Relaxed point defects in CaMo3Se4 (P-1)

Each is one defect in a periodic cell, named by the atoms that it adds and removes. Nearby atoms may have rearranged, and its site needn't be the most stable one. Unless it was free, the lattice is the bulk crystal's, which may come from another functional.

One Se vacancy (Ca8Mo24Se31), relaxed in r2SCAN:
63
Lattice="-5.6007 6.3691 -7.502 -6.4884 8.2991 6.6854 14.9209 -2.0122 -13.5782" pbc="T T T"
Se 7.815 6.169 -19.186
Mo 5.393 8.51 -15.999
Mo 11.473 1.197 -15.575
Se 6.561 6.158 -15.537
Se 3.17 7.56 -15.204
Ca 2.807 12.643 -14.37
Ca 1.849 5.366 -14.232
Mo 4.122 9.612 -13.942
Mo 10.185 2.342 -13.561
Mo 5.251 7.291 -13.608
Mo 11.291 0.012 -13.188
Se 7.587 3.226 -13.169
Se 4.197 4.544 -12.794
Se 0.424 7.157 -12.365
Se 7.412 7.095 -12.153
Se 4.032 8.458 -11.578
Se 10.046 1.195 -11.186
Ca -1.85 5.861 -10.889
Ca 5.162 5.777 -10.576
Se 0.194 10.514 -10.052
Se 6.225 3.092 -9.642
Mo -2.049 9.535 -9.163
Se 2.822 4.382 -9.095
Mo 3.922 2.067 -8.706
Se -0.899 7.171 -8.682
Se 6.095 7.127 -8.393
Se -4.264 8.574 -8.345
Se 2.736 8.567 -8.113
Mo -1.021 11.678 -8.021
Mo 0.132 9.384 -7.674
Mo 4.964 4.225 -7.62
Mo 6.125 1.949 -7.251
Ca 1.444 6.287 -7.253
Mo -3.308 10.646 -7.113
Mo -2.157 8.348 -6.775
Mo 2.689 3.164 -6.746
Mo 3.831 0.947 -6.375
Se 0.108 4.034 -6.34
Se 7.072 4.024 -6.043
Se -3.284 5.501 -5.996
Se 3.716 5.457 -5.734
Mo -1.123 10.492 -5.618
Se 0.022 8.17 -5.336
Mo 4.854 3.08 -5.216
Se -3.377 9.479 -4.72
Se 2.598 2.105 -4.348
Ca -2.158 6.775 -3.851
Ca 4.596 6.792 -3.519
Se -7.243 11.477 -3.243
Se -1.162 4.131 -2.832
Se -4.529 5.549 -2.343
Se 2.402 5.473 -1.964
Se -1.372 8.043 -1.574
Mo -8.489 12.642 -1.225
Mo -7.404 10.339 -0.894
Mo -2.404 5.337 -0.821
Ca -5.845 7.505 -0.595
Mo -1.309 3.013 -0.456
Se -0.343 5.054 0.808
Se -3.724 6.551 1.057
Mo -8.626 11.43 1.154
Mo -2.594 4.142 1.562
Se -5.032 6.484 4.802
